Relaxed surfaces of RbSr3N8 (P4/nmm)

Miller indices refer to the conventional cell with roughly a = 3.9 Å, c = 25.8 Å. A slab's termination, or an adsorbate's site, needn't be the most stable one. Unless it was free, the lattice is the bulk crystal's, which may come from another functional.

A (111) slab (64 N, 8 Rb and 24 Sr atoms), relaxed in r2SCAN+rVV10 with the first 36 atoms held:
96
Lattice="5.5102 0 0 2.7551 25.8615 0 0 0 26.5906" pbc="T T F"
N 2.755 6.738 11.356
Sr 5.51 7.381 11.425
N 2.755 7.987 11.49
N 5.51 9.874 11.692
Sr 2.755 10.488 11.758
N 5.51 11.123 11.826
N 2.755 12.977 12.025
Sr 5.51 13.613 12.093
N 2.755 14.227 12.159
N 5.51 16.113 12.361
Sr 2.755 16.719 12.426
N 5.51 17.362 12.495
N 2.755 19.196 12.691
Sr 5.51 19.838 12.76
N 2.755 20.44 12.824
N 5.51 22.426 13.037
Rb 2.755 23.164 13.116
N 5.51 23.587 13.162
N 5.51 0.219 13.429
Rb 2.755 0.642 13.474
N 5.51 1.381 13.553
N 2.755 3.367 13.766
Sr 5.51 3.969 13.831
N 2.755 4.611 13.899
N 5.51 6.445 14.096
Sr 2.755 7.088 14.165
N 5.51 7.694 14.23
N 2.755 9.58 14.432
Sr 5.51 10.194 14.498
N 2.755 10.83 14.566
N 5.51 12.684 14.764
Sr 2.755 13.319 14.832
N 5.51 13.933 14.898
N 2.755 15.82 15.1
Sr 5.51 16.426 15.165
N 2.755 17.068 15.234
Rb 2.755 1.601 7.221
N 5.51 1.03 7.566
N 5.51 2.162 7.862
N 2.755 4.084 8.257
N 2.755 5.288 8.525
Sr 5.51 4.633 8.568
N 5.51 7.093 8.713
N 5.51 8.333 8.826
Sr 2.755 7.727 8.877
N 2.755 10.206 9.035
Sr 5.51 10.799 9.186
N 2.755 11.446 9.158
N 5.51 13.279 9.359
Sr 2.755 13.902 9.518
N 5.51 14.517 9.493
N 2.755 16.393 9.691
N 2.755 17.631 9.828
Sr 5.51 16.979 9.859
Rb 5.51 23.442 9.897
N 5.51 19.451 10.032
N 2.755 0.587 10.063
N 5.51 20.684 10.112
Sr 2.755 20.073 10.188
N 2.755 22.658 10.165
N 2.755 23.827 10.235
N 2.755 1.713 10.367
Rb 5.51 0.897 10.588
N 5.51 3.633 11.052
Sr 2.755 4.251 11.103
N 5.51 4.887 11.201
N 5.51 18.919 15.39
Sr 2.755 19.556 15.488
N 5.51 20.174 15.539
Rb 5.51 22.91 16.004
N 2.755 22.094 16.224
N 2.755 1.147 16.426
Sr 2.755 3.733 16.403
N 5.51 25.84 16.355
N 5.51 3.122 16.479
N 2.755 23.219 16.528
N 5.51 4.355 16.558
Rb 5.51 0.364 16.694
Sr 5.51 6.828 16.732
N 2.755 6.175 16.763
N 2.755 7.413 16.9
N 5.51 9.289 17.097
Sr 2.755 9.904 17.072
N 5.51 10.527 17.232
N 2.755 12.36 17.432
Sr 5.51 13.008 17.405
N 2.755 13.6 17.555
Sr 2.755 16.08 17.713
N 5.51 15.473 17.764
N 5.51 16.714 17.877
Sr 5.51 19.174 18.023
N 2.755 18.518 18.066
N 2.755 19.722 18.333
N 5.51 21.644 18.731
N 5.51 22.776 19.028
Rb 2.755 22.206 19.369

A (001) slab (16 N, 2 Rb and 6 Sr atoms), relaxed in r2SCAN+rVV10:
24
Lattice="3.8963 0 0 0 3.8963 0 0 0 39.1065" pbc="T T F"
N 0.974 0.974 7.989
Rb 2.922 2.922 8.374
N 0.974 0.974 9.16
N 2.922 2.922 11.104
Sr 0.974 0.974 11.726
N 2.922 2.922 12.354
N 0.974 0.974 14.22
Sr 2.922 2.922 14.854
N 0.974 0.974 15.476
N 2.922 2.922 17.36
Sr 0.974 0.974 17.984
N 2.922 2.922 18.617
N 0.974 0.974 20.49
Sr 2.922 2.922 21.122
N 0.974 0.974 21.746
N 2.922 2.922 23.63
Sr 0.974 0.974 24.252
N 2.922 2.922 24.886
N 0.974 0.974 26.753
Sr 2.922 2.922 27.381
N 0.974 0.974 28.003
N 2.922 2.922 29.947
Rb 0.974 0.974 30.732
N 2.922 2.922 31.118

A (110) slab (64 N, 8 Rb and 24 Sr atoms), relaxed in r2SCAN+rVV10 with the first 48 atoms held:
96
Lattice="5.5102 0 0 0 25.7144 0 0 0 24.1653" pbc="T T F"
N 0 1.254 10.705
Rb 2.755 1.679 10.705
N 0 2.422 10.705
N 2.755 4.42 10.705
Sr 0 5.025 10.705
N 2.755 5.671 10.705
N 0 7.515 10.705
Sr 2.755 8.161 10.705
N 0 8.771 10.705
N 2.755 10.668 10.705
Sr 0 11.286 10.705
N 2.755 11.925 10.705
N 0 13.789 10.705
Sr 2.755 14.429 10.705
N 0 15.046 10.705
N 2.755 16.944 10.705
Sr 0 17.553 10.705
N 2.755 18.199 10.705
N 0 20.044 10.705
Sr 2.755 20.689 10.705
N 0 21.295 10.705
N 2.755 23.293 10.705
Rb 0 24.035 10.705
N 2.755 24.46 10.705
N 2.755 1.254 13.46
Rb 0 1.679 13.46
N 2.755 2.422 13.46
N 0 4.42 13.46
Sr 2.755 5.025 13.46
N 0 5.671 13.46
N 2.755 7.515 13.46
Sr 0 8.161 13.46
N 2.755 8.771 13.46
N 0 10.668 13.46
Sr 2.755 11.286 13.46
N 0 11.925 13.46
N 2.755 13.789 13.46
Sr 0 14.429 13.46
N 2.755 15.046 13.46
N 0 16.944 13.46
Sr 2.755 17.553 13.46
N 0 18.199 13.46
N 2.755 20.044 13.46
Sr 0 20.689 13.46
N 2.755 21.295 13.46
N 0 23.293 13.46
Rb 2.755 24.035 13.46
N 0 24.46 13.46
N 2.755 1.327 7.547
N 0 24.388 7.542
Rb 0 1.723 7.672
N 2.755 2.49 7.675
N 0 23.226 7.671
Rb 2.755 23.992 7.675
N 0 4.473 8.023
N 0 5.71 8.04
N 2.755 7.54 8.029
N 2.755 8.787 8.021
N 0 10.686 8.025
N 0 11.932 8.022
N 2.755 13.783 8.022
N 2.755 15.029 8.025
N 0 16.928 8.021
N 0 18.175 8.029
N 2.755 20.004 8.04
N 2.755 21.242 8.023
Sr 2.755 5.074 8.113
Sr 0 8.19 8.122
Sr 2.755 11.291 8.113
Sr 0 14.423 8.113
Sr 2.755 17.524 8.122
Sr 0 20.641 8.113
Sr 2.755 8.19 16.043
Sr 0 17.524 16.043
N 2.755 4.473 16.143
Sr 0 5.074 16.052
N 2.755 5.71 16.126
N 0 7.54 16.137
N 0 8.787 16.144
N 2.755 10.686 16.14
Sr 0 11.291 16.052
N 2.755 11.932 16.143
N 0 13.783 16.143
Sr 2.755 14.423 16.052
N 0 15.029 16.14
N 2.755 16.928 16.144
N 2.755 18.175 16.136
N 0 20.004 16.126
Sr 2.755 20.641 16.053
N 0 21.242 16.142
Rb 2.755 1.723 16.493
N 0 2.49 16.49
N 2.755 23.226 16.494
Rb 0 23.992 16.49
N 0 1.327 16.618
N 2.755 24.388 16.623

A (112) slab (64 N, 8 Rb and 24 Sr atoms), relaxed in r2SCAN+rVV10 with the first 44 atoms held:
96
Lattice="5.5102 0 0 0 26.2981 0 0 0 28.8443" pbc="T T F"
Sr 2.755 19.364 12.022
Sr 0 6.537 12.091
N 0 19.956 12.149
N 2.755 7.133 12.219
N 0 8.988 12.617
N 2.755 21.91 12.568
Sr 2.755 9.592 12.746
Rb 0 22.636 12.723
N 2.755 23.052 12.812
N 0 10.217 12.88
N 2.755 12.04 13.27
N 0 25.504 13.338
Sr 0 12.665 13.404
Rb 2.755 25.92 13.427
N 2.755 13.269 13.534
N 0 0.348 13.583
N 0 15.124 13.931
N 2.755 2.301 14.001
Sr 0 2.893 14.128
Sr 2.755 15.72 14.059
N 0 16.352 14.195
N 2.755 3.524 14.263
N 0 5.328 14.65
N 2.755 18.155 14.581
Sr 0 18.787 14.716
Sr 2.755 5.96 14.785
N 2.755 19.379 14.843
N 0 6.556 14.913
N 2.755 8.411 15.311
N 0 21.332 15.262
Sr 0 9.015 15.44
Rb 2.755 22.058 15.417
N 0 22.474 15.506
N 2.755 9.64 15.574
N 0 11.463 15.964
N 2.755 24.926 16.032
Sr 2.755 12.088 16.098
Rb 0 25.342 16.121
N 0 12.692 16.228
N 2.755 26.068 16.277
N 2.755 14.547 16.625
N 0 1.724 16.695
Sr 2.755 2.316 16.822
Sr 0 15.143 16.753
Rb 2.755 1.254 7.256
N 0 0.645 7.67
N 0 1.754 8.047
N 2.755 3.608 8.595
Sr 0 4.127 8.973
N 2.755 4.776 8.994
N 0 6.56 9.375
Sr 2.755 7.163 9.608
N 0 7.783 9.611
N 2.755 9.619 10.018
N 2.755 26.293 9.969
Sr 0 10.196 10.225
N 2.755 10.841 10.264
N 2.755 1.063 10.421
Rb 0 0.211 10.605
N 0 12.648 10.659
Sr 2.755 13.249 10.882
N 0 13.866 10.919
N 0 2.843 11.334
N 2.755 15.718 11.309
Sr 2.755 3.473 11.453
Sr 0 16.28 11.532
N 2.755 16.946 11.521
N 0 4.077 11.61
N 0 18.739 11.924
N 2.755 5.891 11.991
N 0 2.941 16.92
N 2.755 15.789 16.853
N 0 17.602 17.235
N 2.755 4.734 17.323
Sr 0 5.4 17.313
Sr 2.755 18.207 17.39
N 2.755 5.962 17.535
N 0 18.836 17.511
N 0 7.814 17.925
Sr 2.755 8.431 17.962
N 0 9.032 18.185
Rb 0 21.467 18.242
N 2.755 20.621 18.409
N 2.755 10.839 18.58
Sr 0 11.485 18.619
N 2.755 12.061 18.826
N 2.755 21.692 18.857
N 0 13.897 19.233
Sr 2.755 14.517 19.236
N 0 15.12 19.47
N 2.755 16.905 19.848
Sr 0 17.553 19.872
N 2.755 18.074 20.243
N 0 19.925 20.804
N 0 21.033 21.182
Rb 2.755 20.432 21.576

A (113) slab (64 N, 8 Rb and 24 Sr atoms), relaxed in r2SCAN+rVV10 with the first 54 atoms held:
96
Lattice="5.5102 0 0 2.7551 27.0101 0 0 0 30.8702" pbc="T T F"
N 2.755 5.047 12.489
Sr 5.51 5.662 12.687
N 2.755 14.866 12.751
N 2.755 6.242 12.873
Sr 5.51 15.446 12.938
N 2.755 16.062 13.135
N 2.755 25.253 13.196
Rb 5.51 25.658 13.326
N 5.51 8.049 13.454
Sr 2.755 8.637 13.643
N 2.755 26.365 13.553
N 5.51 17.817 13.7
N 5.51 9.245 13.838
Sr 2.755 18.432 13.897
N 5.51 19.008 14.083
N 2.755 1.257 14.165
Sr 5.51 1.833 14.35
N 2.755 11.02 14.409
N 2.755 2.448 14.547
Sr 5.51 11.629 14.605
N 2.755 20.911 14.694
N 2.755 12.216 14.793
Rb 5.51 21.617 14.921
N 5.51 4.204 15.112
N 2.755 22.022 15.051
Sr 2.755 4.819 15.31
N 5.51 14.023 15.374
N 5.51 5.399 15.496
Sr 2.755 14.603 15.561
N 5.51 15.219 15.758
N 5.51 24.41 15.819
Rb 2.755 24.815 15.949
N 2.755 7.206 16.077
N 5.51 25.522 16.176
Sr 5.51 7.794 16.266
N 2.755 16.974 16.323
N 2.755 8.402 16.461
Sr 5.51 17.589 16.52
N 2.755 18.165 16.706
N 5.51 0.414 16.788
Sr 2.755 0.99 16.973
N 5.51 10.177 17.032
N 5.51 1.605 17.17
Sr 2.755 10.786 17.227
N 5.51 20.067 17.317
N 5.51 11.373 17.416
Rb 2.755 20.774 17.544
N 2.755 3.361 17.735
N 5.51 21.179 17.674
Sr 5.51 3.976 17.933
N 2.755 13.18 17.997
N 2.755 4.556 18.119
Sr 5.51 13.76 18.184
N 2.755 14.375 18.381
Rb 2.755 0.838 7.409
N 5.51 0.237 7.672
N 5.51 1.3 8.165
N 2.755 3.078 8.927
Sr 5.51 3.565 9.339
N 2.755 4.207 9.423
N 5.51 5.946 9.978
N 5.51 26.332 10.015
Sr 2.755 6.527 10.262
N 5.51 7.138 10.34
N 2.755 0.357 10.547
Rb 2.755 26.523 10.563
N 2.755 8.922 10.923
Sr 5.51 9.476 11.194
N 2.755 10.111 11.294
N 5.51 2.06 11.564
Sr 2.755 2.676 11.746
N 5.51 11.872 11.866
N 5.51 3.261 11.962
Sr 2.755 12.446 12.139
N 5.51 13.071 12.205
N 5.51 6.352 18.665
Sr 2.755 6.976 18.732
N 5.51 16.162 18.908
N 5.51 7.551 19.004
Sr 2.755 16.747 19.124
N 5.51 17.362 19.305
N 2.755 9.311 19.577
Sr 5.51 9.946 19.676
N 2.755 10.5 19.947
N 2.755 19.066 20.322
Rb 5.51 19.909 20.308
N 5.51 12.284 20.53
Sr 2.755 12.896 20.608
N 5.51 13.476 20.892
N 2.755 20.101 20.855
N 2.755 15.216 21.447
Sr 5.51 15.857 21.531
N 2.755 16.345 21.943
N 5.51 18.122 22.708
N 5.51 19.184 23.202
Rb 2.755 18.585 23.461

A (112) slab (64 N, 8 Rb and 24 Sr atoms), relaxed in r2SCAN+rVV10 with the first 36 atoms held:
96
Lattice="5.5102 0 0 0 26.2981 0 0 0 26.2852" pbc="T T F"
N 0 15.124 11.305
N 2.755 2.301 11.375
Sr 2.755 15.72 11.433
Sr 0 2.893 11.502
N 2.755 3.524 11.637
N 0 16.352 11.568
N 0 5.328 12.023
N 2.755 18.155 11.954
Sr 0 18.787 12.09
Sr 2.755 5.96 12.159
N 2.755 19.379 12.217
N 0 6.556 12.286
N 0 21.332 12.635
N 2.755 8.411 12.684
Sr 0 9.015 12.813
Rb 2.755 22.058 12.791
N 2.755 9.64 12.947
N 0 22.474 12.88
N 0 11.463 13.338
N 2.755 24.926 13.405
Sr 2.755 12.088 13.472
Rb 0 25.342 13.494
N 0 12.692 13.601
N 2.755 26.068 13.65
N 2.755 14.547 13.999
N 0 1.724 14.069
Sr 0 15.143 14.127
Sr 2.755 2.316 14.195
N 0 2.947 14.331
N 2.755 15.775 14.262
N 0 17.578 14.648
N 2.755 4.75 14.717
Sr 2.755 18.21 14.784
Sr 0 5.382 14.853
N 0 18.801 14.91
N 2.755 5.978 14.98
Rb 0 0.629 7.366
N 2.755 0.031 7.649
N 2.755 1.129 8.052
N 0 12.645 8.086
Sr 2.755 13.36 8.301
N 0 13.864 8.3
N 0 2.996 8.646
N 2.755 15.701 8.71
Sr 0 16.277 8.923
N 2.755 16.924 8.949
Sr 2.755 3.517 8.995
N 0 4.165 9.041
N 0 18.719 9.349
N 2.755 5.943 9.418
Sr 2.755 19.323 9.565
N 0 19.938 9.552
Rb 0 22.697 9.618
Sr 0 6.547 9.653
N 2.755 7.162 9.669
N 2.755 21.883 9.813
N 2.755 23.04 10.005
N 0 8.987 10.099
N 0 25.655 10.1
Sr 2.755 9.561 10.27
N 0 10.192 10.38
N 0 0.446 10.517
N 2.755 12.03 10.601
Rb 2.755 25.914 10.649
Sr 0 12.65 10.836
N 2.755 13.264 10.904
N 0 7.839 15.381
Sr 2.755 8.453 15.449
Rb 0 21.488 15.636
N 0 9.073 15.684
N 2.755 20.657 15.769
N 2.755 10.911 15.906
Sr 0 11.542 16.015
N 2.755 12.116 16.187
N 2.755 21.747 16.186
N 0 24.362 16.28
N 0 25.519 16.472
N 0 13.941 16.616
Sr 2.755 14.556 16.632
N 2.755 1.165 16.733
Sr 0 1.781 16.72
Rb 2.755 24.704 16.667
N 2.755 2.384 16.937
N 0 15.16 16.868
N 2.755 16.938 17.244
N 0 4.179 17.336
Sr 0 17.587 17.29
Sr 2.755 4.827 17.363
N 0 5.403 17.576
N 2.755 18.107 17.64
N 2.755 7.24 17.985
Sr 0 7.744 17.984
N 2.755 8.458 18.199
N 0 19.974 18.233
N 0 21.073 18.635
Rb 2.755 20.474 18.92

A (100) slab (48 N, 6 Rb and 18 Sr atoms), relaxed in r2SCAN+rVV10:
72
Lattice="3.8963 0 0 0 25.7144 0 0 0 25.6408" pbc="T T F"
N 2.922 24.181 7.118
Rb 2.922 1.853 7.352
N 2.922 23.071 7.416
N 2.922 4.616 7.857
N 2.922 5.8 7.976
N 2.922 10.764 8.067
N 2.922 11.971 8.078
N 2.922 16.939 8.149
N 2.922 18.148 8.158
Sr 2.922 8.268 8.305
Sr 2.922 20.609 8.323
Sr 2.922 14.458 8.382
N 0.974 1.283 9.394
N 0.974 2.471 9.516
Rb 0.974 24.082 9.527
Sr 0.974 5.034 9.861
N 0.974 7.521 9.906
N 0.974 8.808 9.914
Sr 0.974 11.311 9.938
N 0.974 21.359 9.885
N 0.974 13.801 9.98
N 0.974 15.084 10.003
Sr 0.974 17.578 10.014
N 0.974 20.079 9.999
Rb 2.922 1.651 11.64
N 2.922 24.466 11.735
N 2.922 4.387 11.781
N 2.922 5.641 11.824
Sr 2.922 8.142 11.846
N 2.922 23.303 11.782
N 2.922 10.665 11.853
N 2.922 11.922 11.876
Sr 2.922 14.439 11.931
N 2.922 16.953 11.943
N 2.922 18.21 11.941
Sr 2.922 20.717 11.919
Sr 0.974 4.995 13.718
N 0.974 7.502 13.694
N 0.974 8.759 13.691
Sr 0.974 11.273 13.703
N 0.974 13.79 13.757
N 0.974 15.047 13.781
Sr 0.974 17.57 13.788
N 0.974 20.072 13.812
N 0.974 1.246 13.905
N 0.974 2.409 13.857
N 0.974 21.325 13.857
Rb 0.974 24.061 14
N 2.922 5.634 15.637
Sr 2.922 8.135 15.621
N 2.922 10.629 15.63
N 2.922 11.912 15.654
Sr 2.922 14.402 15.696
N 2.922 16.904 15.72
N 2.922 18.191 15.73
N 2.922 4.354 15.752
Sr 2.922 20.679 15.776
Rb 2.922 1.631 16.113
N 2.922 23.241 16.122
N 2.922 24.429 16.245
Sr 0.974 5.105 17.314
Sr 0.974 11.255 17.252
Sr 0.974 17.445 17.33
N 0.974 7.566 17.477
N 0.974 8.776 17.485
N 0.974 13.742 17.555
N 0.974 14.949 17.567
N 0.974 19.912 17.66
N 0.974 21.096 17.78
N 0.974 2.645 18.223
Rb 0.974 23.858 18.287
N 0.974 1.535 18.523

A (103) slab (48 N, 6 Rb and 18 Sr atoms), relaxed in r2SCAN+rVV10:
72
Lattice="3.8963 0 0 0 28.2464 0 0 0 26.5791" pbc="T T F"
Rb 2.922 24.142 7.542
N 0.974 9.286 8.295
N 2.922 5.58 8.74
N 0.974 10.375 8.693
N 2.922 26.945 8.734
Sr 0.974 20.11 8.903
N 0.974 1.989 9.097
N 2.922 6.647 9.167
N 0.974 22.58 9.214
Sr 2.922 16.415 9.346
N 2.922 27.837 9.437
N 0.974 3.032 9.587
N 0.974 23.722 9.609
Sr 0.974 12.66 9.835
N 2.922 18.676 10.146
Sr 2.922 9.037 10.203
N 0.974 14.977 10.59
N 2.922 19.873 10.623
Sr 0.974 5.345 10.69
Rb 0.974 26.202 11.016
Sr 2.922 1.705 11.057
N 2.922 11.299 11.095
N 0.974 16.156 11.101
N 0.974 7.644 11.55
Rb 2.922 22.446 11.52
N 2.922 12.481 11.58
N 2.922 3.975 11.997
N 0.974 8.801 12.05
Sr 0.974 18.447 12.117
N 0.974 0.36 12.345
N 2.922 5.132 12.499
Sr 2.922 14.799 12.55
N 0.974 1.473 12.929
N 2.922 24.997 12.862
Sr 0.974 11.123 13.048
N 0.974 20.763 13.219
N 2.922 26.055 13.35
Sr 2.922 7.452 13.524
N 2.922 17.098 13.64
N 0.974 21.822 13.707
Sr 0.974 3.773 14.021
N 0.974 13.441 14.073
N 2.922 18.212 14.224
Sr 2.922 0.125 14.453
N 2.922 9.775 14.521
N 0.974 14.597 14.575
N 0.974 6.092 14.989
N 2.922 10.932 15.022
Rb 0.974 24.371 15.049
N 2.922 2.416 15.469
N 0.974 7.274 15.475
Sr 0.974 16.869 15.512
Rb 2.922 20.617 15.553
Sr 2.922 13.23 15.885
N 0.974 26.944 15.948
N 2.922 3.595 15.98
Sr 0.974 9.536 16.367
N 0.974 28.142 16.424
Sr 2.922 5.913 16.733
N 2.922 15.547 16.986
N 2.922 23.097 16.959
N 0.974 18.983 17.132
Sr 0.974 2.156 17.222
N 0.974 11.924 17.406
N 2.922 24.238 17.355
N 2.922 16.592 17.474
Sr 2.922 26.707 17.667
N 0.974 12.991 17.833
N 0.974 19.876 17.834
N 2.922 8.197 17.876
N 2.922 9.285 18.276
Rb 0.974 22.671 19.026
